Relaxed crystal structures

CaCu6Si2 (P4/mmm), relaxed in r2SCAN:
{"group": "P4/mmm", "cell": {"a": 4.067, "c": 7.653}, "sites": [["Ca", "1a", 0, 0, 0], ["Cu", "1b", 0, 0, 0.5], ["Cu", "1d", 0.5, 0.5, 0.5], ["Cu", "4i", 0, 0.5, 0.3127], ["Si", "2h", 0.5, 0.5, 0.1568]]}
